Relaxed crystal structures

AsOCl (P21/c), relaxed in r2SCAN+D4:
{"group": "P2_1/c", "cell": {"a": 6.224, "b": 4.503, "c": 10.952, "beta": 119.6}, "sites": [["As", "4e", 0.2064, 0.2023, 0.3086], ["O", "4e", 0.1098, 0.6747, 0.7778], ["Cl", "4e", 0.2766, 0.2369, 0.5301]]}

AsOBr (P21/c), relaxed in r2SCAN+D4:
{"group": "P2_1/c", "cell": {"a": 6.849, "b": 4.497, "c": 11.287, "beta": 123.2}, "sites": [["As", "4e", 0.1952, 0.1969, 0.3096], ["O", "4e", 0.1033, 0.6806, 0.7783], ["Br", "4e", 0.2969, 0.2344, 0.5513]]}

SbOCl (P21/m), relaxed in r2SCAN+D4:
{"group": "P2_1/m", "cell": {"a": 5.8, "b": 4.13, "c": 6.284, "beta": 116.75}, "sites": [["Sb", "2e", 0.1103, 0.25, 0.2363], ["O", "2e", 0.9241, 0.25, 0.8795], ["Cl", "2e", 0.5444, 0.25, 0.2708]]}

AsOBr (P21), relaxed in r2SCAN+D4:
{"group": "P2_1", "cell": {"a": 4.613, "b": 4.547, "c": 7.807, "beta": 99.89}, "sites": [["As", "2a", 0.8723, 0.197, 0.1072], ["O", "2a", 0.9093, 0.8201, 0.0504], ["Br", "2a", 0.2467, 0.2126, 0.3565]]}

AsOBr (P31m), relaxed in r2SCAN+D4:
{"group": "P31m", "cell": {"a": 7.086, "c": 5.665}, "sites": [["As", "3c", 0.2691, 0, 0.1], ["O", "3c", 0.7739, 0, 0.076], ["Br", "3c", 0.3265, 0, 0.5144]]}

AsOBr (P21), relaxed in r2SCAN+D4:
{"group": "P2_1", "cell": {"a": 5.636, "b": 4.498, "c": 5.999, "beta": 71.91}, "sites": [["As", "2a", 0.9242, 0.197, 0.1962], ["O", "2a", 0.9597, 0.8197, 0.1042], ["Br", "2a", 0.3076, 0.2507, 0.2955]]}

AsOI (P21), relaxed in r2SCAN+D4:
{"group": "P2_1", "cell": {"a": 5.954, "b": 4.52, "c": 6.279, "beta": 73.01}, "sites": [["As", "2a", 0.9301, 0.197, 0.1869], ["O", "2a", 0.9624, 0.8216, 0.0984], ["I", "2a", 0.3213, 0.2588, 0.3064]]}

BiOI (P4/nmm), relaxed in r2SCAN+D4:
{"group": "P4/nmm", "origin": 2, "cell": {"a": 3.994, "c": 9.359}, "sites": [["Bi", "2c", 0.25, 0.25, 0.1302], ["O", "2a", 0.75, 0.25, 0], ["I", "2c", 0.25, 0.25, 0.6721]]}

TaON (P21/c), relaxed in r2SCAN+D4:
{"group": "P2_1/c", "cell": {"a": 4.961, "b": 5.027, "c": 5.176, "beta": 99.61}, "sites": [["Ta", "4e", 0.2931, 0.045, 0.216], ["O", "4e", 0.0623, 0.3262, 0.3464], ["N", "4e", 0.444, 0.756, 0.4792]]}

NbON (P21/c), relaxed in r2SCAN+D4:
{"group": "P2_1/c", "cell": {"a": 4.969, "b": 5.03, "c": 5.184, "beta": 99.66}, "sites": [["Nb", "4e", 0.2927, 0.0479, 0.2194], ["O", "4e", 0.0608, 0.3223, 0.349], ["N", "4e", 0.4446, 0.755, 0.4754]]}
